Relaxed structures: FrNa2AsS4

In FrNa2AsS4, every S atom was replaced by O, Se or Te. Each began in the structure of FrNa2AsS4, and the atoms and the lattice relaxed within its symmetry.

FrNa2AsS4 (I-42m), relaxed in LDA (VASP):
{"group": "I-42m", "cell": {"a": 7.108, "c": 8.551}, "sites": [["As", "2b", 0, 0, 0.5], ["Fr", "2a", 0, 0, 0], ["Na", "4d", 0, 0.5, 0.25], ["S", "8i", 0.1793, 0.1793, 0.3579]]}

FrNa2AsO4 (I-42m), relaxed in PBEsol (our DFT code) (doubtful: two programs disagree under PBEsol):
{"group": "I-42m", "cell": {"a": 5.914, "c": 7.86}, "sites": [["As", "2b", 0, 0, 0.5], ["Fr", "2a", 0, 0, 0], ["Na", "4d", 0, 0.5, 0.25], ["O", "8i", 0.1663, 0.1663, 0.373]]}

FrNa2AsO4 (I-42m), relaxed in LDA (VASP):
{"group": "I-42m", "cell": {"a": 5.829, "c": 7.713}, "sites": [["As", "2b", 0, 0, 0.5], ["Fr", "2a", 0, 0, 0], ["Na", "4d", 0, 0.5, 0.25], ["O", "8i", 0.1686, 0.1686, 0.3702]]}

FrNa2AsO4 (I-42m), relaxed in r2SCAN+D3(BJ) (our DFT code):
{"group": "I-42m", "cell": {"a": 5.89, "c": 7.84}, "sites": [["As", "2b", 0, 0, 0.5], ["Fr", "2a", 0, 0, 0], ["Na", "4d", 0, 0.5, 0.25], ["O", "8i", 0.1653, 0.1653, 0.3729]]}

FrNa2AsSe4 (I-42m), relaxed in PBEsol (our DFT code):
{"group": "I-42m", "cell": {"a": 7.554, "c": 8.97}, "sites": [["As", "2b", 0, 0, 0.5], ["Fr", "2a", 0, 0, 0], ["Na", "4d", 0, 0.5, 0.25], ["Se", "8i", 0.181, 0.181, 0.355]]}

FrNa2AsSe4 (I-42m), relaxed in LDA (VASP):
{"group": "I-42m", "cell": {"a": 7.453, "c": 8.762}, "sites": [["As", "2b", 0, 0, 0.5], ["Fr", "2a", 0, 0, 0], ["Na", "4d", 0, 0.5, 0.25], ["Se", "8i", 0.1837, 0.1837, 0.3535]]}

FrNa2AsSe4 (I-42m), relaxed in r2SCAN+D3(BJ) (our DFT code):
{"group": "I-42m", "cell": {"a": 7.544, "c": 9.026}, "sites": [["As", "2b", 0, 0, 0.5], ["Fr", "2a", 0, 0, 0], ["Na", "4d", 0, 0.5, 0.25], ["Se", "8i", 0.1806, 0.1806, 0.3564]]}

FrNa2AsTe4 (I-42m), relaxed in PBEsol (our DFT code):
{"group": "I-42m", "cell": {"a": 8.137, "c": 9.377}, "sites": [["As", "2b", 0, 0, 0.5], ["Fr", "2a", 0, 0, 0], ["Na", "4d", 0, 0.5, 0.25], ["Te", "8i", 0.1858, 0.1858, 0.3488]]}

FrNa2AsTe4 (I-42m), relaxed in LDA (VASP):
{"group": "I-42m", "cell": {"a": 8.037, "c": 9.13}, "sites": [["As", "2b", 0, 0, 0.5], ["Fr", "2a", 0, 0, 0], ["Na", "4d", 0, 0.5, 0.25], ["Te", "8i", 0.1887, 0.1887, 0.3472]]}

FrNa2AsTe4 (I-42m), relaxed in r2SCAN+D3(BJ) (our DFT code):
{"group": "I-42m", "cell": {"a": 8.146, "c": 9.487}, "sites": [["As", "2b", 0, 0, 0.5], ["Fr", "2a", 0, 0, 0], ["Na", "4d", 0, 0.5, 0.25], ["Te", "8i", 0.1853, 0.1853, 0.3505]]}

FrNa2AsSe4 (I-42m), held on the lattice of FrNa2AsS4, relaxed in r2SCAN (our DFT code):
{"group": "I-42m", "cell": {"a": 7.24, "c": 8.91}, "sites": [["As", "2b", 0, 0, 0.5], ["Fr", "2a", 0, 0, 0], ["Na", "4d", 0, 0.5, 0.25], ["Se", "8i", 0.1853, 0.1853, 0.3544]]}

FrNa2AsSe4 (I-42m), held on the lattice of FrNa2AsS4, relaxed in PBEsol (our DFT code):
{"group": "I-42m", "cell": {"a": 7.204, "c": 8.747}, "sites": [["As", "2b", 0, 0, 0.5], ["Fr", "2a", 0, 0, 0], ["Na", "4d", 0, 0.5, 0.25], ["Se", "8i", 0.1875, 0.1875, 0.3528]]}

FrNa2AsSe4 (I-42m), held on the lattice of FrNa2AsS4, relaxed in LDA (VASP):
{"group": "I-42m", "cell": {"a": 7.107, "c": 8.553}, "sites": [["As", "2b", 0, 0, 0.5], ["Fr", "2a", 0, 0, 0], ["Na", "4d", 0, 0.5, 0.25], ["Se", "8i", 0.19, 0.19, 0.3511]]}

FrNa2AsSe4 (I-42m), held on the lattice of FrNa2AsS4, relaxed in r2SCAN+D3(BJ) (our DFT code):
{"group": "I-42m", "cell": {"a": 7.195, "c": 8.786}, "sites": [["As", "2b", 0, 0, 0.5], ["Fr", "2a", 0, 0, 0], ["Na", "4d", 0, 0.5, 0.25], ["Se", "8i", 0.1866, 0.1866, 0.3537]]}
